Relaxed structures from a DFT study of gaseous GaH2(NEt2); name: (diethylamido)dihydridogallium

They can include metastable forms and fragments. An ion may have rearranged or come apart. Learned potentials proposed many of the starting structures.

The neutral form of GaH2(NEt2) (4 C, 1 Ga, 12 H and 1 N atoms, singlet), relaxed in ωB97X-D3(BJ):
18
pbc="F F F"
Ga 2.066 0.655 -1.181
H 2.123 0.366 -2.716
H 3.19 1.319 -0.322
C -1.848 0.414 -1.026
C -0.579 -0.439 -1.01
N 0.545 0.174 -0.312
C 0.382 0.377 1.123
C 0.267 -0.916 1.931
H -2.249 0.576 -0.013
H -1.646 1.401 -1.473
H -2.637 -0.079 -1.617
H -0.813 -1.429 -0.575
H -0.267 -0.634 -2.048
H 1.252 0.948 1.484
H -0.501 1.012 1.327
H 1.145 -1.559 1.759
H -0.633 -1.492 1.662
H 0.206 -0.694 3.008

The cation of GaH2(NEt2) (4 C, 1 Ga, 12 H and 1 N atoms, charge +1, doublet), relaxed in ωB97X-D3(BJ):
18
pbc="F F F"
Ga 2.159 -0.112 -0.847
H 2.097 -0.529 -2.327
H 3.156 0.25 0.269
C -1.256 0.947 -1.717
C -0.834 -0.321 -0.951
N 0.31 -0.015 -0.122
C 0.066 0.362 1.252
C 0.167 -0.89 2.144
H -1.538 1.755 -1.026
H -0.45 1.303 -2.377
H -2.127 0.703 -2.343
H -1.662 -0.68 -0.319
H -0.553 -1.107 -1.668
H 0.827 1.096 1.56
H -0.935 0.814 1.338
H 1.172 -1.338 2.093
H -0.578 -1.645 1.856
H -0.021 -0.592 3.185

The anion of GaH2(NEt2) (4 C, 1 Ga, 12 H and 1 N atoms, charge -1, doublet), relaxed in ωB97X-D3(BJ):
18
pbc="F F F"
Ga 1.797 1.062 -0.437
H 2.281 0.821 -1.964
H 2.98 0.92 0.655
C -1.477 0.369 -1.716
C -0.381 -0.624 -1.293
N 0.4 -0.254 -0.135
C -0.375 -0.256 1.083
C 0.502 -0.248 2.332
H -2.236 0.499 -0.926
H -1.03 1.357 -1.916
H -1.996 0.025 -2.629
H -0.862 -1.617 -1.12
H 0.309 -0.757 -2.143
H -1.084 0.605 1.159
H -1.018 -1.166 1.107
H 1.106 0.671 2.378
H 1.201 -1.1 2.316
H -0.115 -0.306 3.247
